Relaxed structures: P4/nmm BiOI(001) on P21/m ZrSe3(001)

4 cells of BiOI(001) on 3 of ZrSe3(001), with [110] along [100]; the film is strained by −0.1% and −4.1% in the plane and +4.7% along its normal. The learned potential PET-MAD placed the film on the substrate, for up to three pairs of terminations. DFT then relaxed up to 6 Å on each side of the interface, with the rest of the substrate held and the rest of the film rigid, and the same atoms of each slab alone.

The interface (16 Bi, 16 I, 16 O, 54 Se and 18 Zr atoms), relaxed in r2SCAN+rVV10:
120
Lattice="0 5.4177 0 -11.283 0 0 0 0 60.48" pbc="T T F"
Se -10.35 2.155 7.887
Se -6.589 2.155 7.887
Se -2.828 2.155 7.887
Se -10.341 5.232 7.862
Se -6.58 5.232 7.862
Se -2.819 5.232 7.862
Zr -8.465 0.978 9.507
Zr -4.704 0.978 9.507
Zr -0.943 0.978 9.507
Se -8.462 3.69 10.494
Se -4.701 3.69 10.494
Se -0.94 3.69 10.494
Se -10.344 0.977 11.49
Se -6.583 0.977 11.49
Se -2.822 0.977 11.49
Zr -10.343 3.688 12.476
Zr -6.582 3.688 12.476
Zr -2.821 3.688 12.476
Se -8.462 2.49 14.08
Se -4.701 2.49 14.08
Se -0.94 2.49 14.08
Se -8.462 4.844 14.138
Se -4.701 4.844 14.138
Se -0.94 4.844 14.138
Se -10.343 1.056 17.317
Se -6.582 1.056 17.317
Se -2.821 1.056 17.317
Se -10.343 3.41 17.374
Se -6.582 3.41 17.374
Se -2.821 3.41 17.374
Zr -8.462 2.211 18.979
Zr -4.701 2.211 18.979
Zr -0.94 2.211 18.979
Se -8.462 4.924 19.951
Se -4.701 4.924 19.951
Se -0.94 4.924 19.951
Se -10.343 2.209 20.967
Se -6.582 2.209 20.967
Se -2.821 2.209 20.967
Zr -10.343 4.922 21.94
Zr -6.582 4.922 21.94
Zr -2.821 4.922 21.94
Se -8.462 3.724 23.544
Se -4.701 3.724 23.544
Se -0.94 3.724 23.544
Se -8.462 0.66 23.602
Se -4.701 0.66 23.602
Se -0.94 0.66 23.602
Se -10.343 2.29 26.781
Se -6.582 2.29 26.781
Se -2.821 2.29 26.781
Se -10.343 4.644 26.838
Se -6.582 4.644 26.838
Se -2.821 4.644 26.838
Zr -8.462 3.445 28.443
Zr -4.701 3.445 28.443
Zr -0.94 3.445 28.443
Se -8.461 0.736 29.414
Se -4.701 0.742 29.415
Se -0.941 0.74 29.414
Se -10.344 3.445 30.43
Se -6.581 3.445 30.431
Se -2.821 3.447 30.431
Zr -10.344 0.736 31.399
Zr -6.58 0.738 31.401
Zr -2.82 0.744 31.402
Se -8.465 1.934 32.999
Se -0.934 1.908 33.048
Se -4.693 4.959 33.004
Se -0.949 4.974 33.025
Se -4.704 1.893 33.071
Se -8.461 4.998 33.057
I -2.582 0.924 36.621
I -11.018 3.635 36.621
I -5.414 3.636 36.645
I -8.206 0.928 36.682
Bi -11.038 0.929 38.535
Bi -5.395 0.929 38.537
Bi -8.217 3.638 38.538
Bi -2.575 3.637 38.533
O -9.631 2.282 39.788
O -6.804 2.283 39.792
O -3.982 2.284 39.784
O -1.165 2.283 39.781
O -9.632 4.992 39.789
O -6.803 4.992 39.792
O -3.982 4.989 39.784
O -1.166 4.99 39.78
Bi -8.216 0.929 41.034
Bi -2.574 0.929 41.034
Bi -11.037 3.638 41.034
Bi -5.395 3.638 41.034
I -11.038 0.925 42.941
I -5.397 0.925 42.941
I -8.218 3.634 42.941
I -2.576 3.634 42.941
I -8.216 0.925 46.291
I -2.574 0.925 46.291
I -11.036 3.634 46.291
I -5.395 3.634 46.291
Bi -11.042 0.926 48.196
Bi -5.401 0.926 48.196
Bi -8.222 3.635 48.196
Bi -2.58 3.635 48.196
O -9.63 2.279 49.445
O -6.809 2.279 49.448
O -3.989 2.279 49.445
O -1.168 2.279 49.448
O -9.63 4.988 49.448
O -6.809 4.987 49.445
O -3.988 4.988 49.448
O -1.168 4.987 49.445
Bi -8.219 0.927 50.697
Bi -2.578 0.927 50.697
Bi -11.04 3.636 50.697
Bi -5.398 3.636 50.697
I -11.036 0.922 52.603
I -5.394 0.922 52.603
I -8.215 3.631 52.603
I -2.573 3.631 52.603

The strained slab of P4/nmm BiOI(001) alone (16 Bi, 16 I and 16 O atoms), relaxed in r2SCAN+rVV10:
48
Lattice="0 5.4177 0 -11.283 0 0 0 0 30.24" pbc="T T F"
I -8.212 0.929 7.129
I -2.575 0.93 7.134
I -11.034 3.638 7.131
I -5.391 3.638 7.131
Bi -11.038 0.934 9.037
Bi -5.398 0.934 9.039
Bi -8.217 3.642 9.037
Bi -2.575 3.644 9.039
O -9.628 2.285 10.29
O -6.809 2.284 10.291
O -3.986 2.286 10.289
O -1.166 2.286 10.291
O -9.628 4.993 10.291
O -6.809 4.994 10.291
O -3.988 4.994 10.291
O -1.164 4.994 10.29
Bi -8.218 0.934 11.541
Bi -2.576 0.934 11.541
Bi -11.038 3.642 11.541
Bi -5.397 3.642 11.541
I -11.04 0.93 13.449
I -5.399 0.93 13.449
I -8.219 3.639 13.449
I -2.578 3.639 13.449
I -8.217 0.929 16.799
I -2.576 0.929 16.799
I -11.038 3.638 16.799
I -5.397 3.638 16.799
Bi -11.044 0.931 18.704
Bi -5.403 0.931 18.704
Bi -8.223 3.64 18.704
Bi -2.582 3.64 18.704
O -9.632 2.283 19.953
O -6.811 2.283 19.956
O -3.99 2.283 19.953
O -1.169 2.283 19.956
O -9.632 4.992 19.956
O -6.811 4.992 19.953
O -3.99 4.992 19.956
O -1.17 4.992 19.953
Bi -8.221 0.931 21.205
Bi -2.58 0.931 21.205
Bi -11.042 3.64 21.205
Bi -5.4 3.64 21.205
I -11.037 0.926 23.111
I -5.396 0.926 23.111
I -8.217 3.635 23.111
I -2.575 3.635 23.111
